Relaxed structures from a DFT study of a Si dangling bond (backed by two Si and one Ge, a centre of the Pb family) near the interface of SiO2 on Si0.5Ge0.5(001) strained to Si

They can include metastable forms and reference structures, such as a clean host or a free molecule. Learned potentials proposed many of the starting structures, and made any amorphous part.

A reaction's end (Ge44H7O69Si89, net moment 1 μB), relaxed in r2SCAN:
209
Lattice="10.8886 0 0 0 10.8886 0 0.5626 0.159 30.5215" pbc="T T T"
O 2.866 8.167 0.127
O 8.381 2.677 0.245
Si 4.395 4.156 0.625
Si 1.693 7.094 0.579
Si 3.937 9.329 0.617
Si 1.318 1.248 0.7
Si 9.139 9.111 0.737
Si 7.284 1.552 0.754
Si 9.449 3.792 0.831
Si 7.502 7.358 0.751
Si 2.8 5.404 1.862
Ge 5.623 8.239 1.933
Ge 5.722 2.809 2.039
Si 8.314 5.505 1.987
Ge 0.14 8.241 1.954
Si 2.813 10.886 1.994
Si 8.281 10.83 2.107
Ge 0.109 2.644 2.167
Ge 4.221 1.397 3.35
Ge 4.208 6.773 3.297
Si 1.536 4.093 3.389
Ge 9.716 6.801 3.42
Si 1.493 9.562 3.421
Ge 9.624 1.273 3.549
Si 7.023 4.169 3.464
Si 6.882 9.562 3.475
Si 2.88 8.184 4.733
Si 2.893 2.775 4.781
Si 8.326 2.774 4.845
Ge 0.175 5.407 4.844
Ge 5.56 5.444 4.823
Si 8.31 8.202 4.785
Ge 0.15 10.819 4.92
Ge 5.536 10.908 4.861
Ge 1.555 1.392 6.216
Ge 6.968 1.405 6.239
Si 4.199 4.094 6.229
Si 9.669 4.076 6.249
Ge 1.574 6.827 6.206
Ge 6.979 6.834 6.213
Si 4.161 9.519 6.208
Si 9.616 9.495 6.264
Ge 5.591 2.784 7.649
Si 2.875 5.433 7.634
Si 8.306 5.418 7.61
Ge 0.155 8.18 7.633
Ge 5.583 8.224 7.624
Si 2.848 10.863 7.617
Si 8.295 10.877 7.636
Ge 0.166 2.753 7.656
Ge 4.189 1.365 9.005
Si 1.554 4.091 9.046
Ge 9.656 6.776 9.022
Si 1.519 9.539 9.037
Si 6.956 9.56 9.045
Ge 9.642 1.36 9.057
Si 6.992 4.107 9.051
Ge 4.211 6.82 9.05
Si 2.896 2.753 10.435
Ge 11.04 5.393 10.445
Si 2.862 8.22 10.443
Si 8.308 8.182 10.386
Ge 5.562 10.904 10.442
Si 8.314 2.768 10.463
Ge 5.611 5.431 10.463
Ge 11.037 10.856 10.466
Ge 1.57 1.371 11.848
Ge 1.548 6.789 11.836
Si 9.612 9.491 11.804
Si 4.177 9.585 11.848
Ge 6.928 1.415 11.868
Si 4.232 4.078 11.853
Si 9.67 4.079 11.877
Ge 7.014 6.829 11.861
Si 2.919 5.417 13.239
Ge 10.969 8.126 13.203
Ge 5.593 8.26 13.194
Si 8.243 10.819 13.161
Ge 11.08 2.744 13.259
Si 8.348 5.43 13.281
Si 2.874 10.901 13.317
Ge 5.572 2.807 13.364
Ge 9.623 1.26 14.501
Si 1.469 9.451 14.547
Ge 4.277 6.853 14.607
Si 1.601 4.092 14.65
Si 7.027 4.162 14.738
Si 6.932 9.556 14.651
Ge 4.181 1.412 14.814
Ge 9.649 6.791 14.756
Si 10.951 10.726 15.861
Si 8.386 2.671 15.957
Si 2.819 8.179 15.962
Ge 11.139 5.401 16.093
Ge 5.822 5.726 16.116
Si 8.267 8.25 16.073
Si 3.032 3.007 16.216
Ge 5.632 10.903 16.165
O 1.108 0.864 16.597
Si 10.096 3.611 17.238
Si 4.011 9.607 17.313
Si 7.326 1.181 17.414
Si 4.24 4.616 17.355
Si 1.841 6.599 17.397
Si 9.443 9.764 17.358
Si 0.821 1.999 17.72
O 2.312 2.659 17.707
Ge 6.949 7.201 17.772
O 3.075 5.646 17.912
O 8.423 10.944 17.908
O 5.026 3.987 18.635
H 9.667 3.998 18.595
O 6.822 2.023 18.72
O 1.127 7.225 18.722
O 10.006 8.973 18.684
Si 5.339 8.593 18.888
O 11.229 1.218 19.055
Si 6.334 3.416 19.385
O 7.558 4.49 19.424
Si 10.649 7.688 19.444
O 9.611 6.429 19.466
Si 8.028 6.042 19.654
O 5.951 9.875 19.735
O 4.771 7.555 20.035
H 2.668 9.245 19.978
H 2.685 9.896 20.336
Si 10.913 1.28 20.636
O 5.857 3.113 20.884
O 11.046 8.175 20.936
O 9.319 1.223 20.983
O 0.66 2.657 21.16
O 7.767 6.344 21.243
Si 5.644 10.435 21.23
O 4.632 0.804 21.292
O 0.676 10.835 21.298
O 3.259 2.997 21.502
Si 4.584 7.692 21.645
Si 4.713 2.362 21.736
O 1.602 5.008 21.89
Si 10.916 9.471 21.896
O 7.03 10.957 21.85
O 3.058 7.3 22.006
Si 8.591 0.292 22.108
Si 1.784 3.387 22.054
O 4.972 9.213 22.067
O 9.33 9.739 22.12
O 5.534 6.678 22.461
Si 7.032 6.12 22.676
Si 2.344 6.103 22.822
O 7.005 4.559 23.13
O 5.206 2.549 23.271
O 0.762 9.186 23.296
O 8.76 0.992 23.547
O 1.518 2.864 23.557
O 3.482 5.263 23.612
O 1.354 6.716 23.934
O 7.714 6.973 23.874
Si 6.215 3.515 24.098
H 1.983 3.261 24.301
Si 0.666 8.077 24.463
O 10.026 7.744 24.775
O 7.212 2.573 24.949
Si 8.105 1.224 24.998
Si 3.932 5.135 25.148
O 5.358 4.389 25.161
Si 8.585 7.222 25.214
O 7.208 10.811 25.411
O 2.765 4.213 25.807
O 4.046 6.591 25.826
O 1.367 8.631 25.791
O 9.332 1.453 26.026
O 8.723 5.816 26.024
O 7.958 8.37 26.179
O 5.442 8.85 26.197
Si 6.89 9.568 26.412
H 2.83 10.618 26.357
O 0.778 2.693 26.658
Si 4.555 7.683 26.91
Si 2.154 9.453 26.938
Si 10.174 2.246 27.146
Si 2.054 3.574 27.11
O 9.381 3.623 27.496
Si 8.986 5.201 27.499
O 3.266 8.422 27.557
O 3.144 2.632 27.838
O 5.305 4.182 27.915
O 6.927 10.191 27.915
O 5.433 6.863 28.009
O 1.645 4.791 28.081
O 1.107 9.968 28.062
O 5.409 1.478 28.244
O 10.204 6.05 28.185
O 7.623 5.369 28.346
O 10.367 1.2 28.376
Si 4.594 2.846 28.516
Si 6.036 5.475 28.594
Si 6.176 0.251 28.989
Si 0.601 5.549 29.048
Si 11.029 10.776 29.076
O 9.915 9.757 29.68
O 1.419 6.742 29.771
H 7.762 7.289 29.842
O 5.108 10.234 29.809
O 7.263 0.929 29.966
O 4.445 3.145 30.103
O 10.926 4.485 30.114
H 2.448 2.298 30.211
O 5.754 5.41 30.197
O 0.953 0.338 30.395

A reaction's end (Ge44H7O69Si89, net moment 1 μB), relaxed in r2SCAN:
209
Lattice="10.8886 0 0 0 10.8886 0 0.5626 0.159 30.5215" pbc="T T T"
O 2.869 8.163 0.136
O 8.382 2.672 0.25
Si 4.401 4.152 0.631
Si 1.697 7.088 0.587
Si 3.94 9.325 0.625
Si 1.322 1.241 0.704
Si 9.144 9.107 0.742
Si 7.287 1.547 0.761
Si 9.452 3.786 0.838
Si 7.506 7.353 0.756
Si 2.804 5.399 1.869
Ge 5.626 8.234 1.939
Ge 5.725 2.804 2.047
Si 8.317 5.5 1.992
Ge 0.143 8.236 1.961
Si 2.815 10.881 2.002
Si 8.285 10.825 2.113
Ge 0.11 2.635 2.173
Ge 4.21 6.77 3.304
Ge 4.223 1.392 3.357
Si 1.538 4.086 3.392
Ge 9.717 6.795 3.426
Si 1.494 9.557 3.429
Si 7.025 4.165 3.471
Si 6.885 9.557 3.479
Ge 9.625 1.269 3.557
Si 2.882 8.182 4.742
Si 2.894 2.771 4.786
Ge 0.177 5.4 4.848
Ge 5.561 5.44 4.829
Si 8.312 8.197 4.791
Si 8.327 2.77 4.853
Ge 0.15 10.815 4.928
Ge 5.539 10.902 4.866
Ge 1.554 1.389 6.222
Ge 6.968 1.4 6.245
Si 4.199 4.09 6.234
Ge 1.574 6.82 6.211
Ge 6.98 6.831 6.22
Si 4.164 9.518 6.216
Si 9.67 4.073 6.256
Si 9.617 9.49 6.269
Si 2.874 5.427 7.641
Si 8.307 5.417 7.616
Ge 0.156 8.175 7.637
Ge 5.582 8.218 7.633
Si 2.852 10.866 7.623
Si 8.295 10.871 7.641
Ge 0.167 2.75 7.664
Ge 5.591 2.78 7.653
Ge 4.185 1.375 9.02
Ge 9.654 6.775 9.029
Si 1.528 9.533 9.033
Ge 9.641 1.354 9.062
Si 1.552 4.089 9.056
Si 6.99 4.103 9.053
Ge 4.21 6.81 9.06
Si 6.953 9.557 9.051
Si 2.862 8.214 10.448
Si 8.303 8.177 10.392
Ge 5.556 10.902 10.445
Si 2.895 2.765 10.458
Si 8.311 2.764 10.464
Ge 5.609 5.418 10.473
Ge 11.038 5.394 10.453
Ge 11.048 10.849 10.456
Ge 1.571 1.359 11.849
Ge 1.545 6.79 11.847
Si 9.624 9.489 11.791
Ge 6.915 1.419 11.868
Si 4.225 4.094 11.891
Si 9.665 4.076 11.877
Ge 7.006 6.821 11.866
Si 4.177 9.577 11.853
Si 8.263 10.831 13.127
Ge 11.082 2.74 13.247
Ge 10.955 8.118 13.209
Ge 5.598 8.262 13.199
Si 8.336 5.418 13.282
Si 2.925 5.461 13.281
Si 2.863 10.879 13.321
Ge 5.556 2.786 13.391
Ge 9.61 1.274 14.491
Si 1.609 4.074 14.634
Si 1.445 9.448 14.557
Si 6.984 9.551 14.617
Si 7.009 4.162 14.746
Ge 4.267 6.927 14.675
Ge 4.17 1.354 14.847
Ge 9.639 6.773 14.761
Si 10.929 10.741 15.847
Si 8.371 2.67 15.953
Si 2.764 8.222 16.032
Ge 11.122 5.356 16.064
Ge 5.807 5.732 16.124
Si 8.271 8.246 16.078
Ge 5.726 10.889 16.115
Si 3.024 2.984 16.209
O 1.086 0.886 16.575
Si 10.071 3.607 17.243
Si 4.227 4.597 17.341
Si 7.345 1.173 17.429
Si 1.796 6.545 17.369
Si 9.453 9.762 17.36
H 3.563 0.115 17.699
Si 0.8 2.007 17.713
O 2.288 2.673 17.699
Ge 6.874 7.259 17.755
O 3.06 5.628 17.883
Si 3.4 9.538 17.858
O 8.444 10.944 17.93
O 4.992 3.95 18.625
H 9.641 4.019 18.592
O 6.829 2.028 18.72
O 1.063 7.098 18.713
O 10.04 8.969 18.67
H 2.263 9.408 18.822
Si 5.265 8.614 18.914
O 11.224 1.214 19.042
Si 6.32 3.423 19.37
O 7.513 4.529 19.372
O 9.532 6.45 19.449
Si 10.625 7.656 19.431
Si 7.95 6.084 19.638
O 5.926 9.899 19.721
O 4.849 7.524 20.091
Si 10.943 1.25 20.629
O 5.877 3.139 20.883
O 11.049 8.133 20.92
O 9.353 1.206 20.997
O 0.7 2.619 21.162
O 7.702 6.354 21.234
Si 5.645 10.452 21.225
O 0.71 10.782 21.242
O 4.652 0.832 21.285
O 3.284 3.027 21.504
Si 4.734 2.386 21.736
Si 4.598 7.701 21.686
O 7.049 10.937 21.836
O 1.598 4.998 21.908
Si 10.934 9.44 21.868
O 3.067 7.293 22.011
Si 8.608 0.272 22.107
Si 1.802 3.378 22.059
O 4.941 9.247 22.06
O 9.351 9.721 22.107
O 5.544 6.738 22.568
Si 7.038 6.144 22.701
Si 2.349 6.096 22.829
O 7.01 4.582 23.151
O 5.228 2.56 23.271
O 0.776 9.167 23.272
O 8.763 0.963 23.553
O 1.547 2.842 23.56
O 3.49 5.257 23.618
O 1.364 6.712 23.945
O 7.794 6.984 23.862
Si 6.229 3.524 24.108
H 1.999 3.251 24.305
Si 0.7 8.089 24.466
O 10.071 7.771 24.843
O 7.232 2.575 24.946
Si 8.111 1.217 25.001
O 5.363 4.383 25.175
Si 3.938 5.131 25.156
Si 8.621 7.232 25.229
O 7.204 10.814 25.423
O 2.769 4.208 25.812
O 4.048 6.584 25.839
O 1.444 8.675 25.756
O 9.339 1.446 26.027
O 8.738 5.82 26.032
O 7.963 8.372 26.183
O 5.447 8.844 26.202
Si 6.892 9.566 26.419
H 2.878 10.648 26.425
O 0.785 2.686 26.662
Si 4.562 7.676 26.92
Si 2.186 9.468 26.951
Si 10.18 2.24 27.148
Si 2.06 3.569 27.115
O 9.389 3.619 27.497
Si 8.995 5.197 27.505
O 3.278 8.418 27.575
O 3.149 2.628 27.845
O 5.311 4.177 27.923
O 6.928 10.183 27.924
O 5.444 6.858 28.017
O 1.649 4.784 28.087
O 1.102 9.954 28.056
O 10.21 6.045 28.196
O 5.414 1.474 28.25
O 10.372 1.194 28.378
O 7.63 5.361 28.351
Si 4.599 2.841 28.523
Si 6.044 5.469 28.601
Si 6.178 0.246 28.996
Si 0.607 5.542 29.056
Si 11.035 10.768 29.075
O 9.921 9.754 29.686
O 1.425 6.735 29.78
H 7.766 7.285 29.847
O 5.108 10.232 29.817
O 7.266 0.923 29.974
O 4.45 3.141 30.11
O 10.932 4.477 30.122
H 2.454 2.299 30.225
O 5.763 5.404 30.204
O 0.97 0.329 30.388

A reaction's end (Ge44H7O69Si89, net moment 1 μB), relaxed in HSE06:
209
Lattice="10.8886 0 0 0 10.8886 0 0.5626 0.159 30.5215" pbc="T T T"
O 2.874 8.161 0.145
O 8.378 2.679 0.266
Si 4.402 4.166 0.628
Si 1.702 7.089 0.591
Si 3.942 9.323 0.633
Si 1.326 1.231 0.704
Si 9.149 9.114 0.747
Si 7.285 1.551 0.764
Si 9.448 3.79 0.848
Si 7.515 7.355 0.772
Si 2.812 5.409 1.873
Ge 5.63 8.234 1.945
Ge 5.718 2.806 2.045
Si 8.317 5.501 2.006
Ge 0.145 8.236 1.964
Si 2.808 10.871 2.009
Si 8.283 10.828 2.114
Ge 0.119 2.637 2.169
Ge 4.213 6.774 3.309
Ge 4.217 1.393 3.354
Si 1.544 4.09 3.39
Ge 9.719 6.799 3.43
Si 1.494 9.552 3.436
Si 7.021 4.165 3.472
Si 6.887 9.561 3.482
Ge 9.627 1.272 3.553
Si 2.883 8.181 4.743
Si 2.894 2.773 4.785
Si 8.327 2.772 4.847
Ge 0.181 5.401 4.846
Ge 5.561 5.441 4.831
Si 8.312 8.202 4.789
Ge 0.149 10.815 4.926
Ge 5.536 10.907 4.863
Ge 1.556 1.39 6.219
Ge 6.97 1.402 6.24
Si 4.198 4.091 6.233
Si 9.669 4.074 6.248
Ge 1.577 6.821 6.211
Ge 6.981 6.832 6.217
Si 4.161 9.518 6.211
Si 9.614 9.493 6.269
Ge 5.592 2.782 7.648
Si 2.876 5.428 7.638
Si 8.309 5.415 7.609
Ge 0.155 8.177 7.632
Ge 5.583 8.223 7.625
Si 2.849 10.859 7.617
Si 8.295 10.874 7.637
Ge 0.165 2.751 7.656
Ge 4.19 1.364 9.004
Si 1.553 4.089 9.045
Si 6.994 4.105 9.047
Ge 9.655 6.774 9.021
Si 1.519 9.537 9.033
Si 6.956 9.558 9.044
Ge 9.639 1.359 9.057
Ge 4.21 6.819 9.051
Si 2.894 2.751 10.43
Ge 11.04 5.393 10.443
Si 2.858 8.221 10.44
Si 8.307 8.18 10.381
Ge 5.563 10.903 10.44
Si 8.311 2.767 10.46
Ge 5.613 5.429 10.458
Ge 11.036 10.853 10.461
Ge 1.57 1.368 11.841
Si 4.23 4.076 11.844
Ge 1.546 6.79 11.835
Si 9.609 9.489 11.796
Si 4.171 9.586 11.841
Ge 6.926 1.415 11.868
Si 9.666 4.079 11.87
Ge 7.013 6.828 11.855
Ge 11.076 2.743 13.246
Si 2.92 5.414 13.229
Ge 10.964 8.129 13.198
Ge 5.586 8.259 13.182
Si 8.243 10.813 13.153
Si 8.345 5.428 13.271
Si 2.871 10.898 13.31
Ge 5.564 2.807 13.358
Ge 9.625 1.258 14.49
Si 1.468 9.455 14.544
Si 1.599 4.089 14.632
Ge 4.273 6.852 14.598
Si 6.926 9.554 14.637
Si 7.021 4.164 14.726
Ge 9.64 6.792 14.746
Ge 4.173 1.409 14.809
Si 8.379 2.67 15.934
Si 10.946 10.725 15.855
Si 2.813 8.173 15.951
Ge 11.137 5.399 16.067
Ge 5.819 5.729 16.107
Si 8.248 8.245 16.06
Si 3.018 3.007 16.203
Ge 5.631 10.901 16.151
O 1.093 0.846 16.62
Si 10.088 3.613 17.207
Si 4.231 4.614 17.338
Si 4.015 9.596 17.301
Si 9.428 9.758 17.333
Si 7.324 1.183 17.395
Si 1.834 6.592 17.381
Si 0.808 2.006 17.713
O 2.295 2.664 17.687
Ge 6.941 7.198 17.77
O 3.068 5.644 17.892
O 8.419 10.945 17.88
O 5.025 3.985 18.61
H 9.649 4.015 18.555
O 9.992 8.958 18.647
O 6.819 2.031 18.693
O 1.11 7.218 18.698
Si 5.335 8.593 18.891
O 11.211 1.266 19.065
Si 6.327 3.415 19.366
O 7.55 4.488 19.415
Si 10.638 7.688 19.422
O 9.603 6.429 19.463
Si 8.025 6.035 19.652
O 5.937 9.879 19.731
H 2.686 9.31 19.934
O 4.774 7.561 20.043
H 2.702 9.96 20.296
Si 10.905 1.302 20.645
O 5.841 3.11 20.86
O 11.041 8.194 20.902
O 9.316 1.243 21.001
O 0.655 2.667 21.186
O 7.766 6.33 21.24
Si 5.639 10.44 21.226
O 4.628 0.806 21.288
O 0.668 10.845 21.279
O 3.252 2.996 21.509
Si 4.708 2.364 21.726
Si 4.592 7.7 21.651
O 7.029 10.958 21.835
O 1.608 5.011 21.91
Si 10.909 9.481 21.869
O 3.071 7.299 22.009
Si 8.585 0.295 22.105
Si 1.785 3.392 22.07
O 4.969 9.223 22.066
O 9.325 9.745 22.094
O 5.555 6.705 22.472
Si 7.043 6.126 22.679
Si 2.348 6.113 22.831
O 6.993 4.569 23.139
O 5.211 2.551 23.254
O 0.749 9.193 23.268
O 8.747 0.967 23.555
O 1.528 2.868 23.571
O 3.481 5.279 23.627
O 1.354 6.739 23.929
O 7.752 6.967 23.867
Si 6.207 3.514 24.093
H 1.978 3.275 24.316
Si 0.672 8.104 24.451
O 10.041 7.772 24.798
O 7.208 2.571 24.934
Si 8.1 1.224 25.001
O 5.341 4.365 25.162
Si 3.93 5.133 25.159
Si 8.602 7.235 25.216
O 7.201 10.823 25.435
O 2.752 4.226 25.817
O 4.064 6.582 25.839
O 1.395 8.681 25.754
O 9.329 1.47 26.018
O 8.745 5.836 26.033
O 7.954 8.381 26.168
O 5.443 8.848 26.215
Si 6.887 9.573 26.424
H 2.854 10.642 26.396
O 0.782 2.69 26.67
Si 4.556 7.679 26.921
Si 2.162 9.467 26.935
Si 10.174 2.249 27.143
Si 2.054 3.576 27.119
O 9.388 3.631 27.492
Si 8.997 5.208 27.502
O 3.257 8.416 27.547
O 3.155 2.644 27.837
O 5.327 4.178 27.925
O 6.917 10.191 27.927
O 5.426 6.859 28.023
O 1.096 9.961 28.05
O 1.639 4.778 28.099
O 10.213 6.048 28.198
O 5.404 1.479 28.272
O 7.63 5.383 28.339
O 10.36 1.19 28.361
Si 4.599 2.854 28.525
Si 6.046 5.476 28.6
Si 6.174 0.252 29.006
Si 0.603 5.544 29.064
Si 11.028 10.773 29.068
O 9.924 9.758 29.692
O 1.432 6.726 29.789
O 5.114 10.237 29.834
H 7.782 7.275 29.865
O 7.264 0.928 29.979
O 4.433 3.171 30.104
O 10.917 4.494 30.134
H 2.496 2.274 30.237
O 5.773 5.408 30.202
O 0.963 0.345 30.373

A reaction's end (Ge44H7O69Si89, net moment 1 μB), relaxed in HSE06:
209
Lattice="10.8886 0 0 0 10.8886 0 0.5626 0.159 30.5215" pbc="T T T"
O 2.876 8.159 0.147
O 8.38 2.677 0.263
Si 4.408 4.164 0.628
Si 1.706 7.085 0.594
Si 3.942 9.322 0.635
Si 1.326 1.229 0.705
Si 9.151 9.111 0.742
Si 7.287 1.55 0.765
Si 9.452 3.785 0.849
Si 7.515 7.353 0.766
Si 2.814 5.405 1.873
Ge 5.631 8.23 1.942
Ge 5.72 2.803 2.046
Si 8.317 5.498 2.001
Ge 0.144 8.233 1.961
Si 2.807 10.868 2.009
Si 8.284 10.825 2.11
Ge 0.116 2.63 2.172
Ge 4.213 6.771 3.308
Ge 4.216 1.389 3.353
Si 1.543 4.087 3.386
Ge 9.717 6.796 3.426
Si 1.491 9.549 3.435
Si 7.022 4.163 3.47
Si 6.887 9.558 3.476
Ge 9.624 1.267 3.554
Si 2.88 8.176 4.741
Si 2.89 2.77 4.78
Si 8.323 2.768 4.846
Ge 0.177 5.397 4.841
Ge 5.558 5.438 4.829
Si 8.309 8.198 4.785
Ge 0.145 10.81 4.926
Ge 5.535 10.9 4.859
Ge 1.551 1.389 6.213
Ge 6.964 1.396 6.237
Si 4.192 4.087 6.228
Si 9.665 4.071 6.245
Ge 1.571 6.815 6.208
Ge 6.977 6.83 6.213
Si 4.159 9.513 6.207
Si 9.608 9.488 6.265
Ge 5.582 2.776 7.641
Si 2.868 5.42 7.634
Si 8.302 5.411 7.603
Ge 0.147 8.172 7.626
Ge 5.575 8.214 7.624
Si 2.846 10.858 7.607
Si 8.288 10.868 7.634
Ge 0.159 2.748 7.652
Ge 4.178 1.363 9.002
Si 1.544 4.084 9.045
Si 6.982 4.101 9.037
Ge 4.201 6.806 9.049
Ge 9.648 6.768 9.016
Si 1.516 9.535 9.017
Si 6.946 9.553 9.039
Ge 9.634 1.355 9.05
Si 2.881 2.745 10.434
Si 8.3 2.767 10.445
Ge 11.031 5.391 10.442
Si 2.846 8.215 10.425
Si 8.295 8.171 10.375
Ge 11.037 10.849 10.446
Ge 5.552 10.899 10.433
Ge 5.595 5.41 10.458
Ge 1.562 1.357 11.845
Ge 1.537 6.794 11.83
Ge 7.002 6.812 11.845
Si 9.612 9.481 11.773
Si 4.158 9.574 11.824
Ge 6.918 1.415 11.851
Si 4.214 4.06 11.859
Si 9.65 4.076 11.86
Si 8.243 10.811 13.116
Ge 11.053 2.736 13.236
Si 2.911 5.427 13.23
Ge 10.944 8.125 13.197
Ge 5.575 8.259 13.17
Si 8.325 5.417 13.272
Si 2.861 10.87 13.307
Ge 5.553 2.775 13.368
Ge 9.601 1.248 14.477
Si 1.451 9.442 14.549
Si 1.546 4.121 14.605
Ge 4.277 6.856 14.605
Si 6.923 9.573 14.578
Si 7 4.147 14.722
Ge 9.597 6.808 14.743
Ge 4.128 1.394 14.805
Si 10.933 10.733 15.845
Si 8.319 2.621 15.923
Si 2.784 8.135 15.943
Ge 11.077 5.387 16.07
Ge 5.822 5.723 16.107
Si 8.204 8.289 16.055
Si 2.967 3.042 16.155
O 1.067 0.883 16.588
Ge 5.137 0.44 16.815
Si 10.008 3.598 17.193
Si 4.236 4.589 17.322
Si 9.429 9.759 17.331
Si 1.818 6.542 17.369
Si 7.314 1.181 17.484
Si 3.773 9.502 17.518
O 2.22 2.744 17.638
Si 0.761 2.033 17.689
H 4.434 1.464 17.764
Ge 6.927 7.216 17.767
O 3.073 5.62 17.884
O 8.406 10.922 17.895
H 2.689 10.131 18.323
H 9.564 4.016 18.535
O 5.067 3.946 18.567
O 10.015 8.954 18.631
O 1.112 7.184 18.687
O 6.999 2.089 18.805
Si 5.305 8.53 18.924
O 11.212 1.275 19.046
Si 6.359 3.449 19.394
Si 10.658 7.688 19.417
O 7.538 4.561 19.459
O 9.6 6.452 19.487
Si 8.016 6.1 19.676
O 5.891 9.857 19.725
O 4.835 7.492 20.11
Si 10.932 1.288 20.631
O 5.824 3.168 20.874
O 11.09 8.195 20.887
O 9.347 1.217 21.003
O 0.669 2.655 21.182
Si 5.642 10.433 21.223
O 0.721 10.829 21.237
O 4.671 0.827 21.29
O 7.746 6.408 21.26
O 3.255 2.989 21.537
Si 4.721 2.381 21.738
Si 4.603 7.693 21.703
O 7.061 10.898 21.807
O 1.607 5.006 21.915
Si 10.96 9.479 21.856
O 3.075 7.295 22.031
Si 8.609 0.268 22.099
Si 1.783 3.387 22.08
O 4.939 9.238 22.07
O 9.378 9.736 22.102
O 5.562 6.738 22.573
Si 7.061 6.16 22.712
Si 2.346 6.105 22.842
O 7.022 4.595 23.148
O 5.238 2.565 23.262
O 0.799 9.192 23.258
O 8.736 0.954 23.547
O 1.509 2.871 23.581
O 3.478 5.268 23.635
O 1.35 6.732 23.939
O 7.799 6.991 23.886
Si 6.234 3.533 24.096
H 1.969 3.27 24.323
Si 0.705 8.118 24.453
O 10.074 7.819 24.83
O 7.232 2.584 24.935
Si 8.106 1.226 24.997
O 5.362 4.382 25.163
Si 3.941 5.132 25.163
Si 8.639 7.259 25.238
O 7.201 10.832 25.444
O 1.453 8.7 25.74
O 2.774 4.215 25.824
O 4.063 6.582 25.844
O 9.344 1.466 26.007
O 8.78 5.853 26.041
O 7.976 8.396 26.189
O 5.459 8.841 26.211
Si 6.896 9.577 26.43
H 2.885 10.662 26.432
O 0.793 2.685 26.665
Si 4.568 7.678 26.922
Si 2.19 9.477 26.944
Si 10.184 2.245 27.135
Si 2.062 3.57 27.121
O 9.401 3.629 27.485
Si 9.01 5.206 27.505
O 3.279 8.422 27.56
O 3.155 2.637 27.85
O 5.325 4.175 27.925
O 6.917 10.19 27.935
O 5.439 6.855 28.022
O 1.102 9.954 28.047
O 1.641 4.776 28.095
O 10.216 6.045 28.219
O 5.407 1.478 28.271
O 7.635 5.37 28.331
O 10.366 1.185 28.354
Si 4.601 2.85 28.529
Si 6.053 5.47 28.598
Si 6.174 0.252 29.01
Si 0.611 5.537 29.071
Si 11.034 10.77 29.062
O 9.929 9.756 29.688
O 1.441 6.719 29.791
O 5.112 10.24 29.839
H 7.78 7.274 29.86
O 7.264 0.929 29.981
O 4.439 3.166 30.108
O 10.934 4.482 30.141
H 2.497 2.279 30.245
O 5.781 5.402 30.201
O 0.969 0.344 30.367
